Relaxed structures from a DFT study of a regular Hf-O bond near the interface of amorphous HfO2 on amorphous InGa3Zn2O8

They can include metastable forms and reference structures, such as a clean host or a free molecule. Learned potentials proposed many of the starting structures, and made any amorphous part.

A reaction's end (Ga30H2Hf40In10O160Zn20), relaxed in HSE06:
262
Lattice="11 0 0 0 11 0 0 0 25.96" pbc="T T T"
O 6.244 8.406 0.017
Ga 0.858 4.843 0.166
O 0.637 1.342 0.406
Ga 1.79 9.368 0.566
O 4.496 5.746 0.741
O 4.282 10.991 0.668
O 10.268 5.846 0.931
O 0.454 8.117 0.858
O 3.421 8.46 0.912
Zn 4.766 1.89 0.999
In 9.756 2.443 1.111
O 7.717 9.964 1.285
O 1.814 5.518 1.65
Zn 7.297 0.849 1.685
O 7.174 5.851 1.703
Zn 7.066 7.969 1.773
In 9.784 9.799 1.822
O 1.048 10.379 1.962
O 6.218 2.625 2.143
Zn 5.693 4.58 2.079
Ga 4.49 9.776 2.093
Ga 1.407 1.295 2.15
O 3.153 2.032 2.193
Ga 0.501 6.776 2.254
O 0.591 3.032 2.399
O 8.997 7.78 2.352
O 9.347 0.854 2.469
Ga 8.884 5.626 2.535
In 3.455 6.767 2.453
O 8.909 3.736 2.557
Zn 2.608 3.85 2.7
O 5.208 8.081 2.858
O 5.773 0.055 2.968
O 1.714 7.851 3.136
O 4.213 4.916 3.373
O 10.586 5.803 3.54
O 3.344 10.169 3.486
Zn 7.547 2.883 3.616
Zn 4.048 1.014 3.713
Ga 1.51 9.656 3.73
Ga 0.143 4.076 3.884
O 10.281 9.642 3.972
O 1.166 0.762 4.087
O 8.183 6.057 4.302
In 10.079 0.79 4.498
In 9.03 7.969 4.493
Ga 6.74 10.66 4.454
O 1.877 4.285 4.566
Ga 5.428 7.889 4.708
O 7.078 8.896 4.682
O 8.017 0.973 4.931
O 3.46 6.906 4.88
O 10.241 2.966 5.035
O 6.599 3.581 5.092
Ga 3.44 5.064 5.159
O 3.676 1.978 5.277
Ga 7.206 5.208 5.554
O 1.593 9.3 5.58
O 5.888 6.454 5.716
O 5.852 0.257 5.949
In 1.891 1.282 6.016
Ga 2.744 8.03 6.121
Zn 5.055 2.929 6.167
O 4.554 8.706 6.326
O 9.712 7.918 6.45
O 10.792 0.339 6.556
Ga 7.43 1.123 6.745
Zn 0 9.334 6.684
Ga 10.431 3.415 6.8
O 4.058 4.55 6.835
Ga 4.719 10.399 7.081
O 1.03 2.653 7.325
O 7.933 5.207 7.272
O 10.526 5.16 7.286
O 3.009 0.025 7.372
Zn 5.634 7.248 7.412
O 6.309 2.339 7.563
O 9.073 2.349 7.572
Ga 9.112 6.629 7.613
O 2.032 7.433 7.701
O 8.29 10.789 7.77
Ga 9.897 0.671 8.187
O 7.385 7.669 8.217
Zn 0.916 5.9 8.27
O 5.763 10.419 8.572
In 7.669 3.631 8.675
O 0.402 9.821 8.659
Ga 4.193 4.686 8.774
Ga 7.426 9.441 8.824
O 4.528 6.681 8.895
Ga 2.189 10.364 8.89
Zn 1.767 2.675 9.027
O 3.761 2.887 9.14
Zn 5.473 1.534 9.164
O 10.19 6.915 9.205
Ga 2.828 7.406 9.438
O 5.996 4.664 9.549
O 2.354 5.476 9.594
O 3.437 9.194 9.567
O 1.953 0.795 9.976
O 9.913 1.022 10.021
Ga 10.709 8.709 10.004
O 7.166 2.083 10.086
O 8.933 9.373 10.095
In 6.32 6.667 10.173
O 8.83 4.199 10.441
O 6.401 8.861 10.455
O 1.322 7.838 10.598
Ga 9.549 5.889 10.673
Ga 4.838 9.896 10.666
O 4.826 0.711 10.755
O 1.115 3.171 10.765
Ga 8.313 0.975 10.989
Zn 0.483 0.461 11.135
O 8.155 6.927 11.128
In 3.334 2.021 11.187
Ga 1.842 4.826 11.421
Zn 7.248 3.481 11.578
Ga 7.93 8.88 11.638
O 3.548 4.048 11.654
O 10.943 5.325 11.714
O 0.078 9.606 11.837
O 5.159 6.655 11.897
In 10.307 3.141 12.038
O 7.653 10.748 12.173
O 4.477 9.362 12.368
O 8.422 2.124 12.482
Ga 4.747 5.044 12.534
Ga 1.132 8.038 12.491
O 0.069 1.3 12.846
O 2.103 6.333 12.808
O 2.882 0.997 12.934
O 6.176 4.012 13.002
H 7.992 6.129 13.057
Zn 5.693 8.094 13.18
O 1.354 3.772 13.325
O 7.588 8.37 13.336
O 10.598 7.413 13.429
Zn 10.419 10.422 13.464
H 8.059 5.609 13.594
Zn 3.439 10.233 13.623
O 9.809 4.101 13.879
Hf 0.251 5.524 13.893
Hf 7.432 0.779 14.09
Hf 1.649 2.014 14.094
O 2.118 8.609 14.051
O 4.294 5.237 14.368
Zn 8.916 7.539 14.482
Hf 3.191 6.924 14.701
O 8.936 10.66 14.707
O 5.764 1.982 14.755
O 4.938 7.923 14.961
Hf 5.671 3.961 15.087
O 0.493 10.677 15.087
O 8.518 2.091 15.339
O 6.145 10.582 15.277
O 1.67 5.684 15.363
O 3.123 2.488 15.506
O 3.281 10.586 15.521
O 7.296 4.96 15.631
O 10.08 5.903 15.637
O 0.52 2.085 15.778
Hf 9.134 4.045 15.837
Hf 9.979 0.799 16.099
Hf 4.63 0.93 16.135
O 7.983 7.876 16.131
Hf 1.586 9.412 16.169
Hf 6.18 8.818 16.429
O 2.747 7.659 16.6
O 0.015 8.06 16.74
O 5.389 3.924 17.083
O 10.971 4.047 17.053
Hf 0.671 6.144 17.081
Hf 1.865 2.941 17.172
O 10.084 10.342 17.506
O 5.974 1.172 17.629
O 5.51 7.145 17.561
Hf 9.142 8.444 17.747
O 8.459 4.234 17.754
Hf 6.848 5.556 17.833
O 3.514 1.81 17.888
O 9.57 1.801 17.875
O 7.483 9.627 17.92
O 4.937 9.683 17.891
O 2.155 10.055 17.909
O 2.177 4.791 18.011
Hf 3.702 8.039 18.441
O 1.081 1.743 18.591
O 8.247 6.797 18.685
Hf 5.283 2.784 18.83
Hf 10.083 3.607 18.919
O 10.766 5.717 18.92
O 1.681 7.477 19.002
Hf 10.089 0.385 19.249
Hf 6.422 10.895 19.217
Hf 2.687 0.452 19.328
O 6.125 4.687 19.47
O 10.142 8.386 19.552
O 3.853 6.389 19.659
O 6.926 2.05 19.817
Hf 1.793 5.588 19.924
O 4.64 0.902 19.992
O 3.291 9.379 20.092
O 8.374 10.769 20.106
O 0.786 10.742 20.181
O 0.754 3.862 20.334
O 8.896 4.487 20.308
O 4.188 3.411 20.446
O 9.898 2.038 20.45
Hf 9.464 6.474 20.456
Hf 0.969 8.731 20.511
O 6.145 9.72 20.921
O 2.38 1.55 21.145
Hf 4.734 5.298 21.198
Hf 7.574 3.264 21.277
O 0.412 6.757 21.276
O 8.059 7.662 21.328
Hf 0.582 2.244 21.527
O 2.664 5.581 21.75
Hf 8.103 9.608 21.798
Hf 4.382 9.031 21.875
O 10.267 9.44 21.933
Hf 4.213 1.985 22.014
O 6.627 4.904 22.008
O 5.279 7.163 22.011
O 2.284 8.42 22.14
O 6.219 2.143 22.518
O 9.126 5.723 22.522
O 4.256 10.947 22.54
O 8.693 2.785 22.905
O 4.23 3.953 22.91
Hf 7.222 6.679 22.962
O 0.495 3.433 23.123
Hf 1.631 6.755 23.076
O 0.427 0.914 23.242
O 7.123 8.726 23.45
O 8.665 10.727 23.48
Hf 10.658 10.131 23.734
Hf 9.686 4.316 23.821
O 3.173 1.694 24.025
O 0.354 8.199 23.983
O 4.246 8.909 24.023
Hf 7.099 2.222 24.413
O 3.089 6.343 24.416
O 0.293 5.777 24.496
O 5.773 5.966 24.477
Hf 3.933 10.847 24.571
O 6.092 0.316 24.715
Hf 1.277 2.151 24.679
Hf 4.134 4.479 24.785
O 8.409 6.739 24.766
O 8.024 3.987 24.978
O 1.926 10.311 24.977
Hf 7.491 9.921 25.121
O 5.421 3.014 25.413
Hf 4.609 7.449 25.369
Hf 10.184 7.351 25.387
O 10.668 3.485 25.521
O 2.322 3.809 25.468
O 9.601 9.42 25.485
Zn 7.228 5.517 25.796
O 8.224 1.365 25.899

A reaction's end (Ga30H2Hf40In10O160Zn20), relaxed in HSE06:
262
Lattice="11 0 0 0 11 0 0 0 25.96" pbc="T T T"
O 6.306 8.348 0.015
Ga 0.856 4.841 0.184
O 0.628 1.327 0.377
Ga 1.809 9.328 0.553
O 4.514 5.739 0.727
O 4.283 10.976 0.664
O 0.572 7.992 0.79
O 3.458 8.447 0.908
Zn 4.747 1.884 0.989
O 10.255 5.822 0.952
In 9.735 2.421 1.096
O 7.682 9.954 1.327
Zn 7.267 0.845 1.705
O 1.824 5.483 1.674
O 7.189 5.849 1.708
Zn 7.079 7.954 1.805
In 9.76 9.817 1.843
O 1.011 10.336 1.927
Ga 1.391 1.27 2.128
O 6.207 2.604 2.143
Zn 5.708 4.569 2.087
Ga 4.492 9.759 2.093
O 3.14 2.009 2.184
Ga 0.507 6.751 2.263
O 9.048 7.788 2.333
O 0.581 3.003 2.394
In 3.461 6.753 2.447
O 9.338 0.851 2.481
O 8.891 3.702 2.547
Ga 8.901 5.583 2.527
Zn 2.62 3.827 2.699
O 5.213 8.063 2.867
O 5.758 0.037 2.992
O 1.709 7.833 3.146
O 4.226 4.904 3.367
O 10.593 5.768 3.548
O 3.32 10.152 3.457
Zn 7.547 2.849 3.619
Zn 4.035 0.99 3.701
Ga 1.49 9.638 3.723
Ga 0.171 4.047 3.889
O 10.299 9.631 3.982
O 1.168 0.727 4.067
O 8.186 6.047 4.279
In 10.089 0.782 4.509
In 9.063 7.942 4.486
Ga 6.749 10.627 4.46
O 1.903 4.261 4.563
Ga 5.449 7.857 4.713
O 7.104 8.863 4.662
O 8.026 0.939 4.942
O 3.473 6.889 4.883
O 10.255 2.943 5.035
O 6.594 3.567 5.074
Ga 3.463 5.046 5.16
O 3.688 1.911 5.293
Ga 7.227 5.183 5.54
O 1.624 9.302 5.584
O 5.907 6.423 5.721
O 5.883 0.198 5.976
In 1.913 1.175 6.021
Ga 2.774 8.025 6.125
Zn 5.069 2.885 6.16
O 4.59 8.669 6.338
O 9.749 7.883 6.44
O 10.812 0.297 6.557
Zn 0.033 9.298 6.703
Ga 7.452 1.058 6.765
Ga 10.484 3.376 6.802
O 4.082 4.513 6.83
Ga 4.762 10.346 7.119
O 1.077 2.591 7.304
O 10.564 5.126 7.272
O 7.965 5.177 7.253
Zn 5.681 7.208 7.426
O 3.05 10.963 7.408
O 6.339 2.304 7.546
O 9.118 2.309 7.565
Ga 9.14 6.601 7.607
O 2.074 7.442 7.717
O 8.327 10.737 7.794
Ga 9.928 0.638 8.195
Zn 0.948 5.896 8.244
O 7.425 7.63 8.235
In 7.716 3.59 8.641
O 5.807 10.381 8.608
O 0.45 9.801 8.675
Ga 4.226 4.643 8.77
O 4.57 6.629 8.9
Ga 7.473 9.392 8.872
Ga 2.246 10.308 8.937
Zn 1.832 2.595 9.002
O 3.81 2.84 9.143
Zn 5.493 1.491 9.157
O 10.225 6.893 9.185
Ga 2.876 7.372 9.459
O 6.046 4.609 9.56
O 2.379 5.448 9.556
O 3.504 9.156 9.633
O 2.023 0.762 9.999
O 9.93 0.972 10.026
O 7.219 2.001 10.025
Ga 10.764 8.682 10.021
O 8.985 9.286 10.141
In 6.337 6.62 10.216
O 8.887 4.156 10.408
O 6.461 8.821 10.498
Ga 9.584 5.863 10.644
O 1.372 7.834 10.609
O 1.049 3.131 10.673
Ga 4.906 9.871 10.731
O 4.889 0.697 10.793
Ga 8.333 0.911 11.006
Zn 0.524 0.456 11.128
In 3.385 1.986 11.234
O 8.169 6.826 11.176
Ga 1.81 4.739 11.328
Zn 7.135 3.407 11.461
O 3.526 4.044 11.582
O 0.032 5.379 11.645
Ga 7.995 8.768 11.702
In 10.251 3.135 11.923
O 5.087 6.723 11.875
O 0.15 9.622 11.867
O 7.753 10.653 12.205
O 8.33 2.119 12.455
Ga 4.649 5.103 12.495
Ga 1.189 8.076 12.516
O 4.615 9.442 12.474
O 10.961 1.305 12.781
O 6.125 4.103 12.84
O 2.795 0.996 12.948
O 2.178 6.399 12.862
O 1.394 3.76 13.246
Zn 5.739 8.062 13.249
O 10.642 7.432 13.414
O 7.654 8.197 13.394
Zn 10.41 10.431 13.467
O 9.866 4.168 13.716
Zn 3.535 10.312 13.698
H 7.962 4.707 13.849
Hf 0.351 5.556 13.823
Hf 7.402 0.779 14.066
Hf 1.49 1.989 14.081
O 2.157 8.689 14.097
O 4.319 5.256 14.345
O 5.731 2.025 14.527
Zn 8.94 7.397 14.606
Hf 3.222 6.954 14.733
O 8.96 10.641 14.722
O 7.706 4.818 14.772
Hf 5.806 4.067 14.995
O 4.951 7.976 15.028
O 0.586 10.934 15.107
O 8.433 2.069 15.307
O 6.167 10.669 15.329
O 1.716 5.694 15.38
O 0.131 2.403 15.624
O 2.833 2.403 15.556
O 10.165 5.906 15.567
O 3.375 10.672 15.599
Hf 9.402 3.913 15.744
Hf 9.91 0.835 16.086
Hf 4.681 1.201 16.108
Hf 1.669 9.544 16.134
H 6.116 5.557 16.196
O 7.919 7.83 16.248
Hf 6.156 8.925 16.512
O 2.698 7.71 16.623
O 5.174 3.332 16.745
O 10.995 8.169 16.681
O 0.01 4.173 17.14
Hf 0.715 6.278 17.061
Hf 1.798 3.019 17.205
O 8.365 4.441 17.404
O 10.095 10.447 17.542
O 5.93 1.124 17.681
O 5.454 7.309 17.703
O 9.462 1.942 17.842
Hf 9.172 8.553 17.758
Hf 6.877 5.827 17.919
O 7.514 9.743 17.917
O 2.173 10.071 17.937
O 3.418 1.885 17.981
O 2.204 4.856 18.048
O 4.958 9.721 18.068
O 0.955 1.732 18.517
Hf 3.651 8.14 18.485
Hf 5.231 2.796 18.782
O 8.249 6.991 18.769
Hf 9.963 3.74 18.875
O 10.713 5.833 18.886
O 1.62 7.544 19.006
Hf 10.048 0.527 19.243
O 5.892 4.766 19.227
Hf 6.389 10.916 19.272
Hf 2.639 0.504 19.351
O 10.141 8.476 19.573
O 3.775 6.512 19.743
O 6.891 2.123 19.818
Hf 1.74 5.662 19.92
O 4.605 0.941 20.038
O 8.661 4.613 20.088
O 3.202 9.459 20.155
O 0.716 10.839 20.2
O 8.372 10.83 20.161
O 0.627 3.933 20.27
O 4.183 3.435 20.448
Hf 9.463 6.532 20.45
O 9.767 2.19 20.466
Hf 0.94 8.812 20.547
O 6.145 9.745 21.007
O 2.317 1.671 21.136
Hf 4.679 5.309 21.167
Hf 7.634 3.24 21.298
O 0.393 6.817 21.286
O 8.077 7.697 21.359
Hf 0.507 2.34 21.535
O 2.6 5.546 21.753
Hf 8.119 9.639 21.841
O 6.599 4.903 21.882
Hf 4.352 9.042 21.896
Hf 4.198 2.01 21.995
O 5.284 7.171 22.033
O 10.284 9.48 21.972
O 2.276 8.423 22.181
O 9.098 5.602 22.38
O 6.222 2.159 22.511
O 4.189 10.964 22.535
O 4.226 3.971 22.904
Hf 7.21 6.649 22.909
O 8.682 2.805 22.98
O 0.448 3.494 23.129
Hf 1.619 6.751 23.085
O 0.406 0.947 23.23
O 7.234 8.671 23.524
O 8.677 10.746 23.529
Hf 10.675 10.152 23.776
Hf 9.609 4.406 23.908
O 3.145 1.711 24.039
O 0.303 8.189 23.978
O 4.286 8.928 24.03
Hf 7.091 2.188 24.416
O 3.109 6.357 24.402
O 0.3 5.783 24.52
O 5.798 5.946 24.458
Hf 3.908 10.865 24.566
O 6.067 0.294 24.689
Hf 1.248 2.189 24.66
O 8.529 6.461 24.658
Hf 4.129 4.473 24.782
O 1.908 10.271 24.957
O 7.998 3.906 25.088
Hf 7.489 9.939 25.161
O 5.397 2.991 25.405
Hf 10.18 7.349 25.407
Hf 4.641 7.444 25.354
O 10.657 3.489 25.534
O 2.314 3.825 25.465
O 9.599 9.391 25.541
Zn 7.2 5.49 25.805
O 8.201 1.276 25.902
